Relaxed surfaces of CuGaZn2S4 (P2221)

Miller indices refer to the conventional cell with roughly a = 10.6 Å, b = 5.4 Å, c = 5.4 Å. A slab's termination, or an adsorbate's site, needn't be the most stable one. Unless it was free, the lattice is the bulk crystal's, which may come from another functional.

A (011) slab (6 Cu, 6 Ga, 24 S and 12 Zn atoms), relaxed in r2SCAN with the first 16 atoms held:
48
Lattice="7.5735 0 0 0 10.6361 0 0 0 23.6219" pbc="T T F"
S 1.841 2.599 10.865
S 5.644 2.599 10.864
Zn 3.742 3.96 10.864
Zn 7.529 3.96 10.864
S 1.849 8.037 10.872
S 5.636 8.037 10.857
Ga 3.742 9.334 10.864
Cu 7.529 9.337 10.864
S 3.728 0 12.761
S 7.521 0 12.755
Cu 1.838 1.299 12.758
Ga 5.625 1.302 12.758
S 3.724 5.318 12.765
S 7.526 5.318 12.75
Zn 1.838 6.676 12.758
Zn 5.625 6.676 12.758
S 5.665 2.549 6.77
S 1.847 7.973 6.966
S 5.663 8.015 6.985
S 1.859 2.51 7.055
Zn 3.844 3.56 7.492
Zn 7.461 3.598 7.524
Cu 3.737 8.969 7.567
Ga 7.558 8.982 7.583
Cu 5.62 1.501 8.798
Zn 1.886 6.691 8.904
Zn 5.617 6.706 8.896
S 3.792 0.045 9.001
S 7.483 0.077 9.015
Ga 1.869 1.284 8.966
S 3.76 5.308 8.953
S 7.53 5.346 8.991
S 1.851 2.645 14.623
S 5.615 2.62 14.631
S 1.843 8.085 14.621
Ga 7.461 9.305 14.65
Zn 3.745 4.009 14.74
Zn 7.501 3.99 14.731
S 5.541 8.066 14.657
Cu 3.686 9.542 14.825
Ga 1.944 0.886 16.024
Cu 5.568 0.904 16.064
Zn 1.806 6.349 16.107
Zn 5.631 6.333 16.136
S 7.539 10.558 16.547
S 7.509 5.242 16.679
S 3.714 5.29 16.662
S 3.738 10.61 16.842

A (210) slab (6 Cu, 6 Ga, 24 S and 12 Zn atoms), relaxed in r2SCAN:
48
Lattice="5.3396 0 0 0 15.1166 0 0 0 23.6816" pbc="T T F"
S 4.04 12.222 6.807
S 4.008 0.839 7.009
S 4.022 4.672 6.996
S 3.94 8.483 7.057
Zn 5.06 2.78 7.56
Zn 5.046 6.602 7.61
Cu 4.99 10.392 7.597
Ga 5.002 14.004 7.559
Cu 2.919 12.19 8.796
Zn 2.685 0.864 8.948
Zn 2.759 4.708 8.93
Ga 2.745 8.516 8.956
S 1.409 10.389 8.994
S 1.416 14.023 8.983
S 1.41 2.793 9.055
S 1.435 6.605 9.088
S 4.08 12.184 10.813
S 4.081 0.856 10.858
S 4.043 4.695 10.916
Cu 0.044 6.569 10.921
S 4.049 8.443 10.889
Ga 0.072 10.293 10.871
Zn 0.095 14.07 10.93
Zn 0.057 2.803 10.986
Zn 2.726 12.165 12.695
Zn 2.765 0.897 12.752
Ga 2.741 4.674 12.811
S 1.379 6.524 12.793
Cu 2.714 8.398 12.76
S 1.373 10.272 12.766
S 1.411 14.111 12.823
S 1.41 2.783 12.869
S 4.104 8.362 14.593
S 4.08 12.174 14.627
S 4.086 0.945 14.699
S 4.079 4.578 14.687
Ga 0.075 6.451 14.725
Zn 0.015 14.103 14.734
Zn 0.09 10.259 14.752
Cu 0.249 2.777 14.886
Ga 2.332 0.964 16.123
Cu 2.32 4.576 16.085
Zn 2.377 8.365 16.072
Zn 2.391 12.187 16.122
S 1.27 6.485 16.625
S 1.352 10.296 16.685
S 1.338 14.128 16.673
S 1.371 2.745 16.875

A (010) slab (4 Cu, 4 Ga, 16 S and 8 Zn atoms), relaxed in r2SCAN:
32
Lattice="5.3396 0 0 0 10.6361 0 0 0 24.8818" pbc="T T F"
Cu 2.68 1.332 8.082
Zn 2.652 6.652 8.139
S 4.209 2.757 8.317
S 1.165 5.163 8.299
S 4.11 8.184 8.394
S 1.201 10.497 8.411
Ga 5.306 1.34 9.726
Zn 2.657 3.886 9.667
Zn 0.029 6.633 9.759
Ga 2.677 9.396 9.798
S 4.015 0.03 11.141
S 1.336 2.592 11.106
S 3.965 5.311 11.081
S 1.366 8.013 11.102
Zn 0.008 3.978 12.404
Cu 0.001 9.313 12.418
Cu 2.671 1.323 12.464
Zn 2.677 6.658 12.478
S 1.346 10.606 13.741
S 4.035 2.623 13.779
S 1.295 5.325 13.801
S 4.005 8.044 13.775
Ga 0.007 1.24 15.084
Zn 2.699 4.003 15.122
Zn 5.327 6.75 15.214
Ga 2.636 9.296 15.156
S 3.871 0.139 16.471
S 1.44 2.452 16.488
S 3.835 5.473 16.583
S 1.54 7.879 16.564
Zn 5.322 3.984 16.743
Cu 0.01 9.304 16.8

A (201) slab (6 Cu, 6 Ga, 24 S and 12 Zn atoms), relaxed in r2SCAN with the first 16 atoms held:
48
Lattice="5.3709 0 0 0 15.0722 0 0 0 23.6457" pbc="T T F"
S 4.034 2.892 10.838
Zn 0 0.989 10.864
Cu 0 4.758 10.863
S 4.033 6.621 10.884
Cu 0 8.483 10.906
S 4.034 10.35 10.931
Zn 0 12.253 10.904
S 4.039 14.157 10.884
Zn 2.685 2.88 12.748
S 1.337 4.791 12.729
Ga 2.685 6.648 12.749
S 1.332 0.976 12.768
S 1.338 8.512 12.768
Ga 2.685 10.377 12.788
S 1.337 12.234 12.808
Zn 2.685 14.144 12.789
S 3.984 14.2 6.933
S 3.926 2.85 7.002
S 4.004 10.378 7.02
S 3.967 6.573 7.098
Zn 5.023 12.333 7.509
Cu 5.009 0.99 7.57
Cu 5.01 4.665 7.64
Zn 5.035 8.483 7.607
Zn 2.746 14.209 8.823
Ga 2.748 2.855 8.865
Ga 2.706 6.554 8.943
Zn 2.705 10.381 8.906
S 1.362 1.008 8.998
S 1.362 4.714 9.035
S 1.37 12.282 9.037
S 1.391 8.454 9.085
S 4.046 6.732 14.636
Zn 5.358 0.959 14.664
S 4.069 2.875 14.66
Zn 0.038 4.822 14.69
S 3.957 10.388 14.721
S 4.08 14.045 14.709
Cu 0.181 8.628 14.788
Cu 0.191 12.095 14.819
Ga 1.951 10.332 15.83
Zn 2.339 2.912 16.102
Zn 2.309 6.691 16.119
Ga 2.337 14.099 16.082
S 1.306 0.917 16.654
S 1.241 4.768 16.693
S 1.21 8.511 16.886
S 1.298 12.311 16.868
